Relaxed structures: RbCrSnSe4

One point defect at a time was put into RbCrSnSe4: Se vacancy (site 1 of 4); Se vacancy (site 2 of 4); Se vacancy (site 3 of 4). The perfect cell has 28 atoms. Its lattice was held, and the atoms relaxed.

RbCrSnSe4 (Pm), spin-polarized, relaxed in r2SCAN:
{"group": "Pm", "cell": {"a": 6.533, "b": 3.851, "c": 8.547, "beta": 105.63}, "sites": [["Cr", "1a", 0.8516, 0, 0.4923], ["Rb", "1a", 0.9893, 0, 0.9982], ["Se", "1a", 0.2344, 0, 0.6765], ["Se", "1a", 0.4672, 0, 0.3118], ["Se", "1b", 0.76, 0.5, 0.6637], ["Se", "1b", 0.9411, 0.5, 0.3207], ["Sn", "1b", 0.35, 0.5, 0.4942]]}

RbCrSnSe4 (Pm), spin-polarized, relaxed in PBEsol:
{"group": "Pm", "cell": {"a": 6.492, "b": 3.803, "c": 8.436, "beta": 106.05}, "sites": [["Cr", "1a", 0.8515, 0, 0.4919], ["Rb", "1a", 0.9908, 0, 0.0005], ["Se", "1a", 0.2267, 0, 0.6783], ["Se", "1a", 0.4738, 0, 0.3092], ["Se", "1b", 0.7661, 0.5, 0.6633], ["Se", "1b", 0.9348, 0.5, 0.3201], ["Sn", "1b", 0.3499, 0.5, 0.4942]]}

RbCrSnSe4 (Pm), spin-polarized, relaxed in r2SCAN+rVV10:
{"group": "Pm", "cell": {"a": 6.496, "b": 3.83, "c": 8.447, "beta": 105.82}, "sites": [["Cr", "1a", 0.8517, 0, 0.4927], ["Rb", "1a", 0.9897, 0, 0.9986], ["Se", "1a", 0.2366, 0, 0.6795], ["Se", "1a", 0.4666, 0, 0.3085], ["Se", "1b", 0.7607, 0.5, 0.6657], ["Se", "1b", 0.9388, 0.5, 0.3187], ["Sn", "1b", 0.3496, 0.5, 0.4937]]}

A neutral Se vacancy (site 1 of 4) in RbCrSnSe4 (Pm), 28-atom cell, spin-polarized, relaxed in r2SCAN:
27
Lattice="4.2416 0 8.2251 -6.5328 7.7017 0.0092 -6.5328 -7.7017 0.0092" pbc="T T T"
Rb -6.328 0 0.018
Rb -12.639 0 0.123
Se -4.043 -3.866 2.532
Se -4.043 3.866 2.532
Se -1.056 -1.871 2.625
Se -4.057 0 2.564
Se -1.056 1.871 2.625
Se -7.576 -1.885 2.663
Se -7.576 1.885 2.663
Cr -1.999 -3.848 4.038
Sn -5.224 -1.941 4.032
Sn -5.224 1.941 4.032
Cr -1.999 3.848 4.038
Sn -5.287 -5.784 4.114
Cr -1.988 0 4.079
Sn -5.287 5.784 4.114
Cr -8.368 0 4.217
Se -2.901 -5.783 5.49
Se -6.443 -3.859 5.534
Se -2.981 -1.946 5.473
Se -2.981 1.946 5.473
Se -6.443 3.859 5.534
Se -2.901 5.783 5.49
Se -6.314 0 5.624
Se -0.003 0 5.606
Rb -4.18 -3.911 8.113
Rb -4.18 3.911 8.113

A neutral Se vacancy (site 1 of 4) in RbCrSnSe4 (Pm), 28-atom cell, spin-polarized, relaxed in PBEsol:
27
Lattice="4.1927 0 8.0898 -6.4918 7.6057 0.0268 -6.4918 -7.6057 0.0268" pbc="T T T"
Rb -6.225 0 0.049
Rb -12.643 0 0.137
Se -3.973 -3.859 2.496
Se -3.95 0 2.507
Se -3.973 3.859 2.496
Se -1.089 -1.853 2.591
Se -1.089 1.853 2.591
Se -7.573 -1.846 2.654
Se -7.573 1.846 2.654
Cr -1.999 -3.815 3.982
Sn -5.186 -1.901 3.985
Cr -1.976 0 4.014
Sn -5.186 1.901 3.985
Cr -1.999 3.815 3.982
Sn -5.308 -5.618 4.096
Sn -5.308 5.618 4.096
Cr -8.293 0 4.188
Se -2.885 -5.72 5.381
Se -2.909 -1.916 5.391
Se -2.909 1.916 5.391
Se -2.885 5.72 5.381
Se -6.492 -3.769 5.527
Se -0.02 0 5.464
Se -6.492 3.769 5.527
Se -6.344 0 5.589
Rb -4.161 -3.827 7.979
Rb -4.161 3.827 7.979

A neutral Se vacancy (site 1 of 4) in RbCrSnSe4 (Pm), 28-atom cell, spin-polarized, relaxed in r2SCAN+rVV10:
27
Lattice="4.2115 0 8.1181 -6.4961 7.66 0.0141 -6.4961 -7.66 0.0141" pbc="T T T"
Rb -6.32 0 0.023
Rb -12.485 0 0.183
Se -4.035 -3.853 2.474
Se -4.033 0 2.506
Se -4.035 3.853 2.474
Se -7.555 -1.876 2.611
Se -1.056 -1.858 2.58
Se -7.555 1.876 2.611
Se -1.056 1.858 2.58
Cr -1.995 -3.825 3.986
Sn -5.206 -1.934 3.974
Cr -1.983 0 4.035
Sn -5.206 1.934 3.974
Cr -1.995 3.825 3.986
Sn -5.25 -5.77 4.064
Sn -5.25 5.77 4.064
Cr -8.339 0 4.166
Se -2.882 -5.752 5.448
Se -2.973 -1.937 5.421
Se -2.973 1.937 5.421
Se -2.882 5.752 5.448
Se -6.413 -3.845 5.483
Se -6.413 3.845 5.483
Se -6.284 0 5.566
Se -0.001 0 5.569
Rb -4.147 -3.899 8.01
Rb -4.147 3.899 8.01

A neutral Se vacancy (site 2 of 4) in RbCrSnSe4 (Pm), 28-atom cell, spin-polarized, relaxed in r2SCAN:
27
Lattice="4.2416 0 8.2251 -6.5328 7.7017 0.0092 -6.5328 -7.7017 0.0092" pbc="T T T"
Rb -6.399 -3.723 0.014
Rb -0.098 0 0.044
Rb -6.399 3.723 0.014
Se -10.568 0 2.548
Se -4.219 0 2.484
Se -4.121 -3.883 2.603
Se -1.112 -1.948 2.638
Se -1.112 1.948 2.638
Se -4.121 3.883 2.603
Se -7.584 -1.925 2.671
Se -7.584 1.925 2.671
Cr -2.178 0 3.888
Sn -5.288 -5.769 4.076
Cr -2.023 -3.869 4.088
Sn -5.311 -1.932 4.07
Cr -8.57 0 4.075
Sn -5.311 1.932 4.07
Cr -2.023 3.869 4.088
Sn -5.288 5.769 4.076
Se -2.971 -1.874 5.449
Se -2.971 1.874 5.449
Se -2.969 -5.812 5.512
Se -2.969 5.812 5.512
Se -6.514 -3.822 5.607
Se -6.485 0 5.577
Se -6.514 3.822 5.607
Rb -4.172 0 8.119

A neutral Se vacancy (site 2 of 4) in RbCrSnSe4 (Pm), 28-atom cell, spin-polarized, relaxed in PBEsol:
27
Lattice="4.1927 0 8.0898 -6.4918 7.6057 0.0268 -6.4918 -7.6057 0.0268" pbc="T T T"
Rb -6.359 -3.643 0.054
Rb -0.154 0 0.06
Rb -6.359 3.643 0.054
Se -4.127 0 2.417
Se -4.02 -3.799 2.516
Se -4.02 3.799 2.516
Se -1.114 -1.916 2.642
Se -10.516 0 2.611
Se -1.114 1.916 2.642
Se -7.611 -1.894 2.657
Se -7.611 1.894 2.657
Cr -2.196 0 3.827
Sn -5.216 -5.6 4.005
Cr -2.014 -3.807 4.033
Sn -5.297 -1.886 4.013
Cr -8.535 0 4.049
Sn -5.297 1.886 4.013
Cr -2.014 3.807 4.033
Sn -5.216 5.6 4.005
Se -2.925 -5.732 5.435
Se -2.929 -1.837 5.363
Se -2.929 1.837 5.363
Se -2.925 5.732 5.435
Se -6.537 -3.804 5.549
Se -6.539 0 5.535
Se -6.537 3.804 5.549
Rb -4.247 0 7.994

A neutral Se vacancy (site 2 of 4) in RbCrSnSe4 (Pm), 28-atom cell, spin-polarized, relaxed in r2SCAN+rVV10:
27
Lattice="4.2115 0 8.1181 -6.4961 7.66 0.0141 -6.4961 -7.66 0.0141" pbc="T T T"
Rb -6.389 -3.715 0.021
Rb -0.041 0 0.05
Rb -6.389 3.715 0.021
Se -4.184 0 2.429
Se -10.513 0 2.501
Se -4.108 -3.885 2.561
Se -7.549 -1.911 2.627
Se -1.122 -1.945 2.577
Se -7.549 1.911 2.627
Se -1.122 1.945 2.577
Se -4.108 3.885 2.561
Cr -2.157 0 3.835
Sn -5.283 -5.764 4.048
Cr -2.018 -3.854 4.039
Sn -5.278 -1.928 4.017
Cr -8.525 0 4.033
Sn -5.278 1.928 4.017
Cr -2.018 3.854 4.039
Sn -5.283 5.764 4.048
Se -2.944 -1.861 5.395
Se -2.944 1.861 5.395
Se -2.958 -5.782 5.466
Se -6.444 0 5.525
Se -2.958 5.782 5.466
Se -6.474 -3.8 5.569
Se -6.474 3.8 5.569
Rb -4.137 0 8.015

A neutral Se vacancy (site 3 of 4) in RbCrSnSe4 (Pm), 28-atom cell, spin-polarized, relaxed in r2SCAN:
27
Lattice="4.2416 0 8.2251 -6.5328 7.7017 0.0092 -6.5328 -7.7017 0.0092" pbc="T T T"
Rb -6.571 -3.842 0.028
Rb -0.038 -0.009 0.019
Se -4.159 -0.087 2.496
Se -4.159 3.938 2.496
Se -4.098 -3.872 2.593
Se -1.112 -1.955 2.648
Se -10.631 0.021 2.603
Se -1.12 1.925 2.618
Se -7.645 -1.896 2.657
Cr -2.133 0.027 4.023
Sn -5.585 1.925 3.952
Cr -2.133 3.824 4.023
Sn -5.34 -5.776 4.061
Sn -5.377 -1.904 4.071
Sn -5.377 5.755 4.071
Cr -2.102 -3.726 4.189
Cr -8.635 -0.125 4.198
Se -2.989 -5.776 5.441
Se -3.246 1.925 5.361
Se -6.56 -3.874 5.541
Se -3.113 -1.861 5.507
Se -0.027 0.024 5.532
Se -3.113 5.712 5.507
Se -6.571 -0.08 5.653
Se -6.571 3.93 5.653
Rb -2.302 0.042 8.209
Rb -2.302 3.809 8.209

A neutral Se vacancy (site 3 of 4) in RbCrSnSe4 (Pm), 28-atom cell, spin-polarized, relaxed in PBEsol:
27
Lattice="4.1927 0 8.0898 -6.4918 7.6057 0.0268 -6.4918 -7.6057 0.0268" pbc="T T T"
Rb -0.048 -0.002 0.025
Rb -6.54 -3.8 0.051
Se -4.047 -3.818 2.535
Se -4.114 -0.06 2.467
Se -4.114 3.863 2.467
Se -7.649 -1.883 2.629
Se -1.157 -1.92 2.602
Se -10.539 0.015 2.562
Se -1.164 1.901 2.581
Sn -5.321 -5.704 4.004
Sn -5.359 -1.886 4.02
Cr -2.132 0.025 3.972
Sn -5.516 1.901 3.957
Cr -2.132 3.778 3.972
Sn -5.359 5.688 4.02
Cr -2.109 -3.685 4.115
Cr -8.601 -0.118 4.141
Se -2.957 -5.704 5.349
Se -3.172 1.901 5.317
Se -3.071 -1.834 5.425
Se -3.071 5.637 5.425
Se -6.577 -3.822 5.488
Se -0.085 0.019 5.461
Se -6.582 -0.057 5.588
Se -6.582 3.86 5.588
Rb -2.299 0.027 8.113
Rb -2.299 3.776 8.113

A neutral Se vacancy (site 3 of 4) in RbCrSnSe4 (Pm), 28-atom cell, spin-polarized, relaxed in r2SCAN+rVV10:
27
Lattice="4.2115 0 8.1181 -6.4961 7.66 0.0141 -6.4961 -7.66 0.0141" pbc="T T T"
Rb -6.51 -3.814 0.041
Rb -0.014 -0.016 0.027
Se -4.137 -0.088 2.433
Se -4.137 3.918 2.433
Se -4.061 -3.859 2.542
Se -7.608 -1.887 2.615
Se -1.112 -1.943 2.601
Se -10.557 0.029 2.557
Se -1.12 1.915 2.571
Sn -5.595 1.915 3.862
Sn -5.312 -5.745 4.02
Sn -5.342 -1.897 4.019
Cr -2.126 0.028 3.974
Cr -2.126 3.802 3.974
Sn -5.342 5.727 4.019
Cr -2.075 -3.717 4.14
Cr -8.571 -0.113 4.154
Se -3.259 1.915 5.291
Se -2.971 -5.745 5.402
Se -6.523 -3.853 5.503
Se -3.089 -1.86 5.453
Se -0.027 0.023 5.489
Se -3.089 5.69 5.453
Se -6.514 -0.075 5.61
Se -6.514 3.905 5.61
Rb -2.363 0.072 8.122
Rb -2.363 3.758 8.122
